Relaxed surfaces of ScZr2C2O2 (R-3m)

Miller indices refer to the conventional cell with roughly a = 3.4 Å, c = 25.9 Å. A slab's termination, or an adsorbate's site, needn't be the most stable one. Unless it was free, the lattice is the bulk crystal's, which may come from another functional.

A (0001) slab (4 C, 4 O, 2 Sc and 4 Zr atoms), relaxed in r2SCAN:
14
Lattice="3.395 0 0 -1.6975 2.9401 0 0 0 30.7186" pbc="T T F"
O 0 0 7.455
Zr 1.697 0.98 8.314
C 0 1.96 9.691
Sc 0 0 11.033
C 1.697 0.98 12.374
Zr 0 1.96 13.757
O 0 0 14.567
O 0 1.96 16.152
Zr 0 0 16.962
C 1.697 0.98 18.345
Sc 0 1.96 19.686
C 0 0 21.027
Zr 1.697 0.98 22.405
O 0 1.96 23.263

A (11-26) slab (14 C, 14 O, 7 Sc and 14 Zr atoms), relaxed in r2SCAN:
49
Lattice="5.8803 0 0 1.9601 9.2935 0 0 0 25.6506" pbc="T T F"
O 5.792 0.85 7.435
O 5.472 8.184 7.435
Zr 3.698 9.272 7.495
Sc 4.725 6.466 8.327
O 2.215 1.607 8.515
Zr 6.084 2.596 8.719
C 4.533 4.051 8.677
C 2.907 7.716 8.696
Zr 6.894 8.712 9.023
C 3.477 4.705 9.085
O 4.828 1.436 9.819
Sc 1.818 5.687 9.907
C 5.783 6.971 10.133
Zr 3.063 2.669 10.199
C 0.935 3.615 10.619
Zr 3.804 8.085 10.849
O 1.889 8.873 10.994
O 2.101 0.979 11.291
Sc 4.94 4.972 11.327
Zr 5.925 1.802 11.778
C 2.884 6.307 11.863
C 3.961 3.074 12.253
Zr 6.844 7.526 12.402
O 4.891 8.259 12.589
Sc 1.96 4.333 12.825
O 4.909 0.407 13.062
Zr 2.957 1.14 13.249
C 5.839 5.591 13.397
C 1.036 2.358 13.788
Zr 3.876 6.864 13.872
Sc 4.86 3.693 14.323
O 1.819 7.686 14.36
O 3.992 9.086 14.657
Zr 5.996 0.58 14.802
C 2.985 5.051 15.031
C 4.018 1.695 15.518
Zr 6.738 5.996 15.452
Sc 2.102 2.978 15.743
O 4.972 7.229 15.831
C 6.324 3.961 16.566
Zr 4.866 9.247 16.628
Zr 3.717 6.069 16.931
C 1.013 0.949 16.955
C 5.267 4.614 16.974
O 1.705 7.058 17.135
Sc 5.076 2.2 17.323
O 4.328 0.481 18.216
O 4.009 7.815 18.215
Zr 2.182 8.686 18.155
